Relaxed surfaces of AgInS2 (I-42d)

Miller indices refer to the conventional cell with roughly a = 5.9 Å, c = 11.3 Å. A slab's termination, or an adsorbate's site, needn't be the most stable one. Unless it was free, the lattice is the bulk crystal's, which may come from another functional.

A (101) slab (6 Ag, 6 In and 12 S atoms), relaxed in r2SCAN with the first 10 atoms held:
24
Lattice="5.8978 0 0 -2.9489 6.3842 0 0 0 29.3768" pbc="T T F"
S 1.474 5.629 11.715
Ag 2.949 3.66 12.431
S 1.404 1.723 13.085
Ag 0 6.171 13.739
S -1.474 4.202 14.455
In 0 2.298 15.046
S 4.493 0.361 15.7
In 2.949 4.809 16.354
S 1.474 2.905 16.946
Ag 2.949 0.936 17.662
S 1.093 4.373 7.579
Ag 2.88 5.806 8.122
Ag 2.677 2.996 8.878
S 1.606 0.644 9.267
In 0.099 5.002 9.714
S -1.356 3.108 10.49
In 0.007 1.13 11.129
S -1.569 5.4 18.316
Ag 0.135 3.633 19.027
S 4.558 1.547 19.575
In 2.943 5.919 20.339
In 2.588 1.962 20.927
S 1.483 4.102 21.114
S 1.552 0.172 22.096

A (110) slab (6 Ag, 6 In and 12 S atoms), relaxed in r2SCAN:
24
Lattice="7.0324 0 0 -2.0862 6.7158 0 0 0 24.9249" pbc="T T F"
S -0.899 5.821 6.786
S 3.627 2.557 7.343
Ag 3.164 0.086 7.845
In 5.738 3.711 7.774
Ag -1.834 6.529 8.999
S 0.134 2.43 9.3
In 2.446 3.327 9.365
S 2.693 5.802 9.492
S 3.595 2.462 11.405
Ag -1.038 3.361 11.405
S -0.862 5.923 11.374
In 1.502 6.696 11.49
In -2.014 6.696 13.435
S 0.079 2.462 13.52
Ag 2.478 3.361 13.52
S 2.654 5.923 13.551
S -0.824 5.802 15.433
S 3.65 2.43 15.625
In 5.962 3.327 15.56
Ag 1.682 6.529 15.926
Ag 6.681 0.086 17.08
In 2.221 3.711 17.151
S 0.111 2.557 17.582
S 2.618 5.821 18.139

A (102) slab (12 Ag, 12 In and 24 S atoms), relaxed in r2SCAN:
48
Lattice="5.8978 0 0 0 16.3519 0 0 0 24.7084" pbc="T T F"
S 4.403 2.087 6.773
S 4.658 6.053 7.036
S 4.233 14.165 7.029
S 4.482 10.045 7.422
Ag 5.336 16.301 7.603
In 5.565 3.868 7.751
Ag 5.588 12.36 7.902
In 5.622 8.026 8.049
Ag 3.25 1.778 8.98
Ag 3.141 5.862 9.078
In 3.023 14.255 9.095
S 1.485 16.241 9.208
S 1.519 3.898 9.34
S 1.718 8.012 9.406
In 2.988 10.206 9.387
S 1.593 12.198 9.457
S 4.549 1.896 11.244
S 4.369 14.27 11.24
In 0.056 16.164 11.223
S 4.551 5.869 11.292
In 0.14 3.862 11.428
Ag 0.085 8.026 11.413
S 4.405 10.014 11.423
Ag 5.793 12.193 11.417
Ag 3.033 1.777 13.296
In 3.088 5.942 13.28
Ag 2.844 13.963 13.291
S 1.457 16.142 13.286
S 1.602 3.935 13.417
S 1.6 7.908 13.465
In 3.004 9.992 13.485
S 1.42 11.886 13.468
S 4.667 1.792 15.303
S 4.542 13.958 15.251
In 0.039 15.949 15.321
S 4.468 5.906 15.369
S 4.434 9.915 15.501
Ag 0.193 3.942 15.63
In 0.074 11.901 15.613
Ag 0.301 8.026 15.729
In 2.673 1.778 16.66
Ag 2.639 13.796 16.806
In 2.616 5.936 16.957
Ag 2.387 9.855 17.106
S 1.533 16.111 17.286
S 1.71 3.751 17.673
S 1.284 11.991 17.68
S 1.454 7.717 17.935

A (211) slab (8 Ag, 8 In and 16 S atoms), relaxed in r2SCAN with the first 14 atoms held:
32
Lattice="7.0324 0 0 -0.3869 10.9028 0 0 0 25.5776" pbc="T T F"
S 5.728 3.063 10.671
In 6.645 9.308 11.053
S 4.298 10.028 11.405
Ag 5.602 5.408 11.695
S 3.197 6.201 12.078
Ag 4.559 1.507 12.338
S 2.154 2.339 12.628
In 3.129 8.51 12.98
S 0.782 9.268 13.24
In 2.086 4.61 13.622
S 6.772 5.33 13.974
Ag 1.043 0.71 14.264
S 5.67 1.503 14.646
Ag 6.645 7.713 14.906
S 4.452 1.037 7.094
Ag 6.493 0.368 8.068
In 4.224 2.754 8.76
S 2.134 3.968 8.873
Ag 3.462 10.661 9.167
S 1.263 0.017 9.56
S 6.381 7.179 9.916
Ag 1.421 6.057 10.324
In 1.059 2.366 10.404
In 5.253 3.814 15.066
S 4.285 8.638 15.133
S 3.144 4.62 15.86
Ag 2.626 7.161 16.222
In 4.021 10.866 16.297
S 2.121 0.748 16.588
S 0.515 7.479 17.325
In 0.284 9.835 17.381
S 5.336 10.839 18.309
